Relaxed structures from a DFT study of an adlayer of atomic Rh on Rh(111)

They can include metastable forms and reference structures, such as a clean host or a free molecule. Learned potentials proposed many of the starting structures, and made any amorphous part.

A slab (Rh78), relaxed in rev-vdW-DF2 with the first 32 atoms held:
78
Lattice="10.7803 0 0 -5.3901 9.336 0 0 0 22.5" pbc="T T F"
Rh 0 1.556 6
Rh 2.695 1.556 6
Rh 5.39 1.556 6
Rh 8.085 1.556 6
Rh -1.347 3.89 6
Rh 1.347 3.89 6
Rh 4.043 3.89 6
Rh 6.738 3.89 6
Rh -2.695 6.224 6
Rh 0 6.224 6
Rh 2.695 6.224 6
Rh 5.39 6.224 6
Rh -4.043 8.558 6
Rh -1.348 8.558 6
Rh 1.348 8.558 6
Rh 4.043 8.558 6
Rh 1.347 0.778 8.2
Rh 4.043 0.778 8.2
Rh 6.738 0.778 8.2
Rh 9.433 0.778 8.2
Rh 0 3.112 8.2
Rh 2.695 3.112 8.2
Rh 5.39 3.112 8.2
Rh 8.085 3.112 8.2
Rh -1.347 5.446 8.2
Rh 1.347 5.446 8.2
Rh 4.043 5.446 8.2
Rh 6.738 5.446 8.2
Rh -2.695 7.78 8.2
Rh 0 7.78 8.2
Rh 2.695 7.78 8.2
Rh 5.39 7.78 8.2
Rh 0.002 0.002 10.394
Rh 2.692 0.003 10.391
Rh 5.387 0.001 10.383
Rh 8.084 0.002 10.387
Rh 1.347 2.333 10.39
Rh 4.045 2.338 10.387
Rh 6.732 2.335 10.4
Rh 9.429 2.337 10.383
Rh -2.695 4.67 10.392
Rh -0.001 4.665 10.396
Rh 2.692 4.669 10.383
Rh 5.386 4.666 10.402
Rh -1.353 7.005 10.398
Rh 1.348 7.004 10.397
Rh 4.043 7.002 10.386
Rh 6.736 7 10.382
Rh 0.017 1.547 12.619
Rh 2.671 1.549 12.604
Rh 5.38 1.591 12.611
Rh 8.075 1.569 12.575
Rh -1.359 3.891 12.571
Rh 1.351 3.887 12.58
Rh 4.059 3.876 12.615
Rh 6.705 3.877 12.623
Rh -2.706 6.225 12.571
Rh -0.005 6.23 12.585
Rh 2.687 6.221 12.577
Rh 5.39 6.221 12.575
Rh -4.046 8.589 12.62
Rh -1.356 8.575 12.581
Rh 1.334 8.566 12.573
Rh 4.045 8.566 12.577
Rh 4.029 0.801 14.706
Rh 6.752 0.758 14.717
Rh 9.407 0.777 14.721
Rh -0.009 3.138 14.72
Rh 2.707 3.093 14.707
Rh 8.115 3.109 14.718
Rh -1.353 5.441 14.742
Rh 1.35 5.441 14.744
Rh 4.03 5.468 14.718
Rh 6.751 5.475 14.717
Rh -2.675 7.758 14.717
Rh 0.002 7.795 14.747
Rh 2.697 7.782 14.746
Rh 5.373 7.762 14.72

A slab (Rh78), relaxed in rev-vdW-DF2 with the first 32 atoms held:
78
Lattice="10.7803 0 0 -5.3901 9.336 0 0 0 22.5" pbc="T T F"
Rh 0 1.556 6
Rh 2.695 1.556 6
Rh 5.39 1.556 6
Rh 8.085 1.556 6
Rh -1.347 3.89 6
Rh 1.347 3.89 6
Rh 4.043 3.89 6
Rh 6.738 3.89 6
Rh -2.695 6.224 6
Rh 0 6.224 6
Rh 2.695 6.224 6
Rh 5.39 6.224 6
Rh -4.043 8.558 6
Rh -1.348 8.558 6
Rh 1.348 8.558 6
Rh 4.043 8.558 6
Rh 1.347 0.778 8.2
Rh 4.043 0.778 8.2
Rh 6.738 0.778 8.2
Rh 9.433 0.778 8.2
Rh 0 3.112 8.2
Rh 2.695 3.112 8.2
Rh 5.39 3.112 8.2
Rh 8.085 3.112 8.2
Rh -1.347 5.446 8.2
Rh 1.347 5.446 8.2
Rh 4.043 5.446 8.2
Rh 6.738 5.446 8.2
Rh -2.695 7.78 8.2
Rh 0 7.78 8.2
Rh 2.695 7.78 8.2
Rh 5.39 7.78 8.2
Rh 2.696 0.002 10.381
Rh 5.388 0.004 10.403
Rh 8.081 0.002 10.385
Rh 10.778 0.001 10.377
Rh 1.342 2.336 10.381
Rh 4.043 2.333 10.383
Rh 6.733 2.334 10.403
Rh 9.425 2.334 10.384
Rh -0.006 4.671 10.385
Rh 2.69 4.671 10.381
Rh 5.389 4.666 10.381
Rh 8.08 4.665 10.382
Rh -4.042 7.001 10.378
Rh -1.347 7.007 10.382
Rh 1.343 7.008 10.384
Rh 4.04 7.003 10.377
Rh -0.013 1.551 12.566
Rh 2.693 1.555 12.571
Rh 5.387 1.557 12.632
Rh 8.043 1.562 12.623
Rh -1.364 3.888 12.582
Rh 1.338 3.894 12.57
Rh 4.042 3.891 12.572
Rh 6.725 3.854 12.628
Rh -2.7 6.225 12.56
Rh -0.007 6.237 12.583
Rh 2.692 6.236 12.566
Rh 5.397 6.217 12.564
Rh -4.034 8.554 12.564
Rh -1.324 8.585 12.628
Rh 1.32 8.589 12.623
Rh 4.032 8.563 12.56
Rh 2.671 0.02 14.727
Rh 1.309 2.35 14.742
Rh 9.43 2.331 14.719
Rh 3.934 2.396 14.725
Rh -2.704 4.692 14.719
Rh 2.662 4.692 14.742
Rh 5.359 4.678 14.727
Rh -4.038 6.998 14.741
Rh -1.373 6.996 14.719
Rh 1.349 7.004 14.719
Rh 4.053 6.994 14.737
Rh -5.379 9.329 14.737
Rh 2.778 9.287 14.718
Rh -0.031 4.685 14.759

A slab (Rh80), relaxed in rev-vdW-DF2 with the first 32 atoms held:
80
Lattice="10.7803 0 0 -5.3901 9.336 0 0 0 22.5" pbc="T T F"
Rh 0 1.556 6
Rh 2.695 1.556 6
Rh 5.39 1.556 6
Rh 8.085 1.556 6
Rh -1.347 3.89 6
Rh 1.347 3.89 6
Rh 4.043 3.89 6
Rh 6.738 3.89 6
Rh -2.695 6.224 6
Rh 0 6.224 6
Rh 2.695 6.224 6
Rh 5.39 6.224 6
Rh -4.043 8.558 6
Rh -1.348 8.558 6
Rh 1.348 8.558 6
Rh 4.043 8.558 6
Rh 1.347 0.778 8.2
Rh 4.043 0.778 8.2
Rh 6.738 0.778 8.2
Rh 9.433 0.778 8.2
Rh 0 3.112 8.2
Rh 2.695 3.112 8.2
Rh 5.39 3.112 8.2
Rh 8.085 3.112 8.2
Rh -1.347 5.446 8.2
Rh 1.347 5.446 8.2
Rh 4.043 5.446 8.2
Rh 6.738 5.446 8.2
Rh -2.695 7.78 8.2
Rh 0 7.78 8.2
Rh 2.695 7.78 8.2
Rh 5.39 7.78 8.2
Rh -0.001 0.002 10.393
Rh 2.694 0.002 10.393
Rh 5.389 0.002 10.393
Rh 8.084 0.002 10.393
Rh -1.348 2.336 10.393
Rh 1.347 2.336 10.393
Rh 4.042 2.336 10.393
Rh 6.737 2.336 10.393
Rh -2.696 4.67 10.393
Rh -0.001 4.67 10.393
Rh 2.694 4.67 10.393
Rh 5.389 4.67 10.393
Rh -4.043 7.004 10.393
Rh -1.349 7.004 10.393
Rh 1.347 7.004 10.393
Rh 4.042 7.004 10.393
Rh -0.004 1.558 12.591
Rh 2.69 1.558 12.591
Rh 5.386 1.558 12.591
Rh 8.081 1.558 12.591
Rh -1.352 3.892 12.591
Rh 1.343 3.892 12.591
Rh 4.038 3.892 12.591
Rh 6.733 3.892 12.591
Rh -2.699 6.226 12.591
Rh -0.004 6.226 12.591
Rh 2.691 6.226 12.591
Rh 5.386 6.226 12.591
Rh -4.047 8.56 12.591
Rh -1.352 8.56 12.591
Rh 1.343 8.56 12.591
Rh 4.038 8.56 12.591
Rh 1.345 0.78 14.751
Rh 4.04 0.78 14.751
Rh 6.735 0.78 14.751
Rh 9.43 0.781 14.751
Rh -0.003 3.115 14.751
Rh 2.692 3.115 14.751
Rh 5.388 3.114 14.752
Rh 8.083 3.115 14.751
Rh -1.35 5.448 14.751
Rh 1.345 5.448 14.751
Rh 4.04 5.449 14.751
Rh 6.735 5.449 14.751
Rh -2.698 7.782 14.751
Rh -0.003 7.783 14.751
Rh 2.692 7.782 14.751
Rh 5.388 7.782 14.751

A slab (Rh80), relaxed in rev-vdW-DF2 with the first 32 atoms held:
80
Lattice="10.7803 0 0 -5.3901 9.336 0 0 0 22.5" pbc="T T F"
Rh 0 1.556 6
Rh 2.695 1.556 6
Rh 5.39 1.556 6
Rh 8.085 1.556 6
Rh -1.347 3.89 6
Rh 1.347 3.89 6
Rh 4.043 3.89 6
Rh 6.738 3.89 6
Rh -2.695 6.224 6
Rh 0 6.224 6
Rh 2.695 6.224 6
Rh 5.39 6.224 6
Rh -4.043 8.558 6
Rh -1.348 8.558 6
Rh 1.348 8.558 6
Rh 4.043 8.558 6
Rh 1.347 0.778 8.2
Rh 4.043 0.778 8.2
Rh 6.738 0.778 8.2
Rh 9.433 0.778 8.2
Rh 0 3.112 8.2
Rh 2.695 3.112 8.2
Rh 5.39 3.112 8.2
Rh 8.085 3.112 8.2
Rh -1.347 5.446 8.2
Rh 1.347 5.446 8.2
Rh 4.043 5.446 8.2
Rh 6.738 5.446 8.2
Rh -2.695 7.78 8.2
Rh 0 7.78 8.2
Rh 2.695 7.78 8.2
Rh 5.39 7.78 8.2
Rh -0.002 0.001 10.386
Rh 2.693 0.001 10.386
Rh 5.389 0.001 10.386
Rh 8.084 0.001 10.386
Rh -1.349 2.335 10.386
Rh 1.346 2.335 10.386
Rh 4.041 2.335 10.386
Rh 6.736 2.335 10.386
Rh -2.697 4.669 10.386
Rh -0.002 4.669 10.386
Rh 2.693 4.669 10.386
Rh 5.388 4.669 10.386
Rh -4.044 7.003 10.386
Rh -1.349 7.003 10.386
Rh 1.346 7.003 10.386
Rh 4.041 7.003 10.386
Rh -0.002 1.554 12.591
Rh 2.693 1.554 12.591
Rh 5.388 1.554 12.591
Rh 8.083 1.554 12.591
Rh -1.349 3.888 12.591
Rh 1.346 3.888 12.591
Rh 4.041 3.888 12.591
Rh 6.736 3.888 12.591
Rh -2.697 6.222 12.591
Rh -0.002 6.222 12.591
Rh 2.693 6.222 12.591
Rh 5.388 6.222 12.591
Rh -4.045 8.556 12.591
Rh -1.349 8.556 12.591
Rh 1.346 8.556 12.591
Rh 4.041 8.556 12.591
Rh 1.343 2.332 14.762
Rh 4.038 2.332 14.762
Rh 6.734 2.332 14.762
Rh 9.428 2.332 14.762
Rh -0.004 4.665 14.762
Rh 2.691 4.666 14.762
Rh 5.386 4.665 14.763
Rh 8.081 4.666 14.762
Rh -1.352 7 14.762
Rh 1.344 7 14.762
Rh 4.038 7 14.762
Rh 6.734 7 14.762
Rh -2.699 9.334 14.762
Rh -0.004 9.334 14.762
Rh 2.69 9.334 14.762
Rh 5.386 9.334 14.763
